Relaxed surfaces of GaNb7O12 (P-1)

Miller indices refer to the conventional cell with roughly a = 13.4 Å, b = 6.7 Å, c = 6.7 Å, alpha = 73.5°, beta = 73.5°, gamma = 73.5°. A slab's termination, or an adsorbate's site, needn't be the most stable one. Unless it was free, the lattice is the bulk crystal's, which may come from another functional.

A (100) slab (2 Ga, 14 Nb and 24 O atoms), relaxed in r2SCAN:
40
Lattice="6.6579 0 0 1.8586 6.4045 0 0 0 26.3185" pbc="T T F"
O 3.585 2.948 7.425
O 0.833 1.579 7.884
Nb 2.896 1.271 8.188
O 4.811 0.555 8.515
Ga 6.605 0.009 8.568
O 1.596 4.567 8.875
O 3.85 5.862 8.852
Nb 3.458 3.755 9.146
Nb 0.948 2.722 9.603
O 5.437 3.336 9.834
Nb 4.602 1.427 10.344
O 6.764 0.873 10.353
Nb 2.057 0.36 10.742
O 5.913 6.025 11.161
O 3.62 4.629 11.326
O 7.413 3.551 11.63
Nb 5.618 4.233 11.719
Nb 2.664 2.855 11.827
O 4.701 2.385 12.24
O 1.957 1.047 12.696
O 5.479 4.533 13.622
O 2.735 3.195 14.079
Nb 4.772 2.726 14.492
Nb 1.818 1.347 14.599
O 6.681 2.029 14.689
O 3.816 0.952 14.992
O 3.381 5.96 15.158
Nb 5.379 5.221 15.576
Nb 2.834 4.153 15.975
O 7.33 4.708 15.965
O 1.999 2.244 16.485
Nb 6.488 2.858 16.716
Nb 3.978 1.826 17.172
O 5.84 1.013 17.443
O 5.445 6.123 17.467
O 2.625 5.025 17.804
Ga 7.489 5.571 17.751
Nb 4.54 4.31 18.13
O 6.603 4.001 18.434
O 3.851 2.632 18.894

A (100) slab with CO added as an adsorbate (1 C, 2 Ga, 14 Nb and 25 O atoms), relaxed in r2SCAN with the first 27 atoms held:
42
Lattice="6.6579 0 0 1.8586 6.4045 0 0 0 26.3185" pbc="T T F"
O 3.585 2.948 6.175
O 0.833 1.579 6.634
Nb 2.896 1.271 6.938
Ga 6.605 0.009 7.318
O 4.811 0.555 7.265
O 1.596 4.567 7.625
O 3.85 5.862 7.602
Nb 3.458 3.755 7.896
Nb 0.948 2.722 8.353
O 5.437 3.336 8.584
O 6.764 0.873 9.103
Nb 4.602 1.427 9.094
Nb 2.057 0.36 9.492
O 5.913 6.025 9.911
O 3.62 4.629 10.076
O 7.413 3.551 10.38
Nb 5.618 4.233 10.469
Nb 2.664 2.855 10.577
O 4.701 2.385 10.99
O 1.957 1.047 11.446
O 5.479 4.533 12.372
O 2.735 3.195 12.829
Nb 4.772 2.726 13.242
Nb 1.818 1.347 13.349
O 6.681 2.029 13.439
O 3.816 0.952 13.742
O 3.381 5.96 13.908
Nb 5.377 5.22 14.325
Nb 2.836 4.152 14.729
O 7.325 4.706 14.711
O 2.001 2.246 15.236
Nb 6.486 2.854 15.47
Nb 3.978 1.833 15.939
O 5.843 1.016 16.203
O 5.453 6.124 16.204
O 2.615 5.026 16.542
Ga 7.485 5.573 16.493
Nb 4.543 4.33 16.919
O 6.629 3.989 17.18
O 3.823 2.592 17.652
C 4.342 5.113 19.077
O 4.214 5.507 20.127

A (100) slab with H2O added as an adsorbate (2 Ga, 2 H, 14 Nb and 25 O atoms), relaxed in r2SCAN with the first 27 atoms held:
43
Lattice="6.6579 0 0 1.8586 6.4045 0 0 0 26.3185" pbc="T T F"
O 3.585 2.948 6.175
O 0.833 1.579 6.634
Nb 2.896 1.271 6.938
Ga 6.605 0.009 7.318
O 4.811 0.555 7.265
O 1.596 4.567 7.625
O 3.85 5.862 7.602
Nb 3.458 3.755 7.896
Nb 0.948 2.722 8.353
O 5.437 3.336 8.584
O 6.764 0.873 9.103
Nb 4.602 1.427 9.094
Nb 2.057 0.36 9.492
O 5.913 6.025 9.911
O 3.62 4.629 10.076
O 7.413 3.551 10.38
Nb 5.618 4.233 10.469
Nb 2.664 2.855 10.577
O 4.701 2.385 10.99
O 1.957 1.047 11.446
O 5.479 4.533 12.372
O 2.735 3.195 12.829
Nb 4.772 2.726 13.242
Nb 1.818 1.347 13.349
O 6.681 2.029 13.439
O 3.816 0.952 13.742
O 3.381 5.96 13.908
Nb 5.389 5.206 14.353
Nb 2.819 4.156 14.741
O 7.326 4.7 14.759
O 2.004 2.233 15.235
Nb 6.501 2.851 15.456
Nb 3.999 1.791 15.845
O 5.861 0.99 16.062
O 5.434 6.08 16.246
O 2.608 4.958 16.6
Ga 7.479 5.587 16.676
Nb 4.537 4.244 16.887
O 6.588 3.928 17.209
O 3.999 2.488 17.676
H 4.917 0.985 18.362
O 5.363 0.111 18.521
H 6.671 6.022 19.137

A (100) slab with H2O added as an adsorbate (2 Ga, 2 H, 14 Nb and 25 O atoms), relaxed in r2SCAN with the first 27 atoms held:
43
Lattice="6.6579 0 0 1.8586 6.4045 0 0 0 26.3185" pbc="T T F"
O 3.585 2.948 6.175
O 0.833 1.579 6.634
Nb 2.896 1.271 6.938
Ga 6.605 0.009 7.318
O 4.811 0.555 7.265
O 1.596 4.567 7.625
O 3.85 5.862 7.602
Nb 3.458 3.755 7.896
Nb 0.948 2.722 8.353
O 5.437 3.336 8.584
O 6.764 0.873 9.103
Nb 4.602 1.427 9.094
Nb 2.057 0.36 9.492
O 5.913 6.025 9.911
O 3.62 4.629 10.076
O 7.413 3.551 10.38
Nb 5.618 4.233 10.469
Nb 2.664 2.855 10.577
O 4.701 2.385 10.99
O 1.957 1.047 11.446
O 5.479 4.533 12.372
O 2.735 3.195 12.829
Nb 4.772 2.726 13.242
Nb 1.818 1.347 13.349
O 6.681 2.029 13.439
O 3.816 0.952 13.742
O 3.381 5.96 13.908
Nb 5.373 5.218 14.329
Nb 2.833 4.15 14.724
O 7.326 4.707 14.717
O 2.001 2.243 15.235
Nb 6.484 2.859 15.465
Nb 3.982 1.829 15.91
O 5.842 1.014 16.2
O 5.44 6.119 16.217
Ga 7.491 5.569 16.489
O 2.624 5.027 16.553
Nb 4.538 4.314 16.894
O 6.61 4.005 17.2
O 3.84 2.603 17.657
H 2.844 0.078 18.747
O 4.562 5.55 18.961
H 5.301 5.297 19.525

A (100) slab with H2O added as an adsorbate (2 Ga, 2 H, 14 Nb and 25 O atoms), relaxed in r2SCAN with the first 27 atoms held:
43
Lattice="6.6579 0 0 1.8586 6.4045 0 0 0 26.3185" pbc="T T F"
O 3.585 2.948 6.175
O 0.833 1.579 6.634
Nb 2.896 1.271 6.938
Ga 6.605 0.009 7.318
O 4.811 0.555 7.265
O 1.596 4.567 7.625
O 3.85 5.862 7.602
Nb 3.458 3.755 7.896
Nb 0.948 2.722 8.353
O 5.437 3.336 8.584
O 6.764 0.873 9.103
Nb 4.602 1.427 9.094
Nb 2.057 0.36 9.492
O 5.913 6.025 9.911
O 3.62 4.629 10.076
O 7.413 3.551 10.38
Nb 5.618 4.233 10.469
Nb 2.664 2.855 10.577
O 4.701 2.385 10.99
O 1.957 1.047 11.446
O 5.479 4.533 12.372
O 2.735 3.195 12.829
Nb 4.772 2.726 13.242
Nb 1.818 1.347 13.349
O 6.681 2.029 13.439
O 3.816 0.952 13.742
O 3.381 5.96 13.908
Nb 5.372 5.218 14.328
Nb 2.833 4.151 14.725
O 7.326 4.707 14.713
O 2.002 2.243 15.235
Nb 6.485 2.856 15.462
Nb 3.983 1.831 15.91
O 5.843 1.012 16.202
O 5.443 6.12 16.22
Ga 7.484 5.567 16.487
O 2.621 5.025 16.556
Nb 4.543 4.315 16.893
O 6.612 3.998 17.188
O 3.823 2.609 17.653
H 2.745 0.142 18.668
O 4.458 5.621 18.911
H 3.608 5.6 19.362

A (100) slab (2 Ga, 14 Nb and 24 O atoms), relaxed in HSE06+D4 with the first 27 atoms held:
40
Lattice="6.6579 0 0 1.8586 6.4045 0 0 0 26.3185" pbc="T T F"
O 3.585 2.948 6.175
O 0.833 1.579 6.634
Nb 2.896 1.271 6.938
Ga 6.605 0.009 7.318
O 4.811 0.555 7.265
O 1.596 4.567 7.625
O 3.85 5.862 7.602
Nb 3.458 3.755 7.896
Nb 0.948 2.722 8.353
O 5.437 3.336 8.584
O 6.764 0.873 9.103
Nb 4.602 1.427 9.094
Nb 2.057 0.36 9.492
O 5.913 6.025 9.911
O 3.62 4.629 10.076
O 7.413 3.551 10.38
Nb 5.618 4.233 10.469
Nb 2.664 2.855 10.577
O 4.701 2.385 10.99
O 1.957 1.047 11.446
O 5.479 4.533 12.372
O 2.735 3.195 12.829
Nb 4.772 2.726 13.242
Nb 1.818 1.347 13.349
O 6.681 2.029 13.439
O 3.816 0.952 13.742
O 3.381 5.96 13.908
Nb 5.373 5.217 14.31
Nb 2.835 4.149 14.699
O 7.322 4.693 14.685
O 1.998 2.25 15.197
Nb 6.478 2.861 15.44
Nb 3.982 1.83 15.885
O 5.829 1.018 16.155
O 5.432 6.129 16.17
O 2.624 5.019 16.51
Ga 7.492 5.572 16.453
Nb 4.538 4.314 16.831
O 6.588 4.015 17.139
O 3.849 2.646 17.588

A (100) slab with CO added as an adsorbate (1 C, 2 Ga, 14 Nb and 25 O atoms), relaxed in HSE06+D4 with the first 27 atoms held:
42
Lattice="6.6579 0 0 1.8586 6.4045 0 0 0 26.3185" pbc="T T F"
O 3.585 2.948 6.175
O 0.833 1.579 6.634
Nb 2.896 1.271 6.938
Ga 6.605 0.009 7.318
O 4.811 0.555 7.265
O 1.596 4.567 7.625
O 3.85 5.862 7.602
Nb 3.458 3.755 7.896
Nb 0.948 2.722 8.353
O 5.437 3.336 8.584
O 6.764 0.873 9.103
Nb 4.602 1.427 9.094
Nb 2.057 0.36 9.492
O 5.913 6.025 9.911
O 3.62 4.629 10.076
O 7.413 3.551 10.38
Nb 5.618 4.233 10.469
Nb 2.664 2.855 10.577
O 4.701 2.385 10.99
O 1.957 1.047 11.446
O 5.479 4.533 12.372
O 2.735 3.195 12.829
Nb 4.772 2.726 13.242
Nb 1.818 1.347 13.349
O 6.681 2.029 13.439
O 3.816 0.952 13.742
O 3.381 5.96 13.908
Nb 5.37 5.217 14.306
Nb 2.835 4.148 14.7
O 7.315 4.689 14.679
O 1.999 2.252 15.197
Nb 6.475 2.854 15.442
Nb 3.979 1.837 15.895
O 5.829 1.018 16.165
O 5.44 6.125 16.158
Ga 7.484 5.57 16.44
O 2.612 5.017 16.498
Nb 4.54 4.328 16.854
O 6.609 4.002 17.137
O 3.816 2.608 17.592
C 4.304 5.165 19.021
O 4.152 5.579 20.052

A (100) slab with H2O added as an adsorbate (2 Ga, 2 H, 14 Nb and 25 O atoms), relaxed in HSE06+D4 with the first 27 atoms held:
43
Lattice="6.6579 0 0 1.8586 6.4045 0 0 0 26.3185" pbc="T T F"
O 3.585 2.948 6.175
O 0.833 1.579 6.634
Nb 2.896 1.271 6.938
Ga 6.605 0.009 7.318
O 4.811 0.555 7.265
O 1.596 4.567 7.625
O 3.85 5.862 7.602
Nb 3.458 3.755 7.896
Nb 0.948 2.722 8.353
O 5.437 3.336 8.584
O 6.764 0.873 9.103
Nb 4.602 1.427 9.094
Nb 2.057 0.36 9.492
O 5.913 6.025 9.911
O 3.62 4.629 10.076
O 7.413 3.551 10.38
Nb 5.618 4.233 10.469
Nb 2.664 2.855 10.577
O 4.701 2.385 10.99
O 1.957 1.047 11.446
O 5.479 4.533 12.372
O 2.735 3.195 12.829
Nb 4.772 2.726 13.242
Nb 1.818 1.347 13.349
O 6.681 2.029 13.439
O 3.816 0.952 13.742
O 3.381 5.96 13.908
Nb 5.382 5.203 14.334
Nb 2.821 4.152 14.714
O 7.318 4.685 14.73
O 2.003 2.241 15.198
Nb 6.489 2.855 15.429
Nb 3.999 1.798 15.811
O 5.846 1 16.024
O 5.422 6.083 16.197
O 2.608 4.953 16.553
Ga 7.48 5.587 16.62
Nb 4.534 4.247 16.839
O 6.571 3.938 17.165
O 3.992 2.505 17.625
H 4.926 0.989 18.322
O 5.362 0.114 18.469
H 6.687 6.027 19.098
